Relaxed point defects in Cu2HgSnSe2S2 (C2)

Each is one defect in a periodic cell, named by the atoms that it adds and removes. Nearby atoms may have rearranged, and its site needn't be the most stable one. Unless it was free, the lattice is the bulk crystal's, which may come from another functional.

One Se vacancy (Cu12Hg6S12Se11Sn6), relaxed in r2SCAN:
47
Lattice="3.7013 -8.5745 5.1187 0 17.149 0 -1.4433 -8.5745 15.3597" pbc="T T T"
Hg 0.016 8.403 0.149
S 0.692 1.359 1.97
S 0.799 12.85 2.023
S 0.631 6.94 2.176
Cu 1.659 2.497 3.611
Cu 1.312 -2.837 3.691
Cu 1.257 8.548 3.655
Hg 3.656 -5.681 5.08
Se 1.6 -4.181 5.734
Se 1.612 1.473 5.737
Se 1.593 7.192 5.721
Cu -0.197 0.003 6.566
Cu -0.083 11.431 6.604
Cu -0.026 5.98 6.999
Sn 2.389 -8.513 7.719
Sn 2.482 2.955 7.67
Sn 2.356 -3.104 7.991
S 0.42 -1.507 8.169
S 0.431 4.221 8.246
S 0.467 10.021 8.296
Se 3.25 -9.953 9.669
Se 3.256 1.51 9.653
Hg 1.665 -5.179 9.948
Hg 1.145 -0.035 10.112
Hg 1.143 5.686 10.32
Se -0.856 -4.269 10.843
Se -0.958 1.481 10.807
Se -0.986 7.192 10.861
S 1.867 -7.049 12.108
S 1.829 -1.38 12.277
S 1.866 4.215 12.318
Sn -0.093 -8.424 12.735
Sn -0.137 -2.786 12.803
Sn -0.134 2.866 12.815
Cu 2.386 -5.763 13.896
Cu 2.459 -11.478 13.984
Cu 2.459 0.04 13.977
Se 0.696 -9.903 14.72
Se 0.683 -4.22 14.778
Se 0.641 1.446 14.819
Hg -1.391 5.733 15.354
Cu 0.997 -8.589 16.769
Cu 0.945 -2.885 16.824
Cu 1.047 2.855 16.785
S 1.54 1.362 18.447
S 1.569 -10.018 18.458
S 1.559 -4.359 18.469
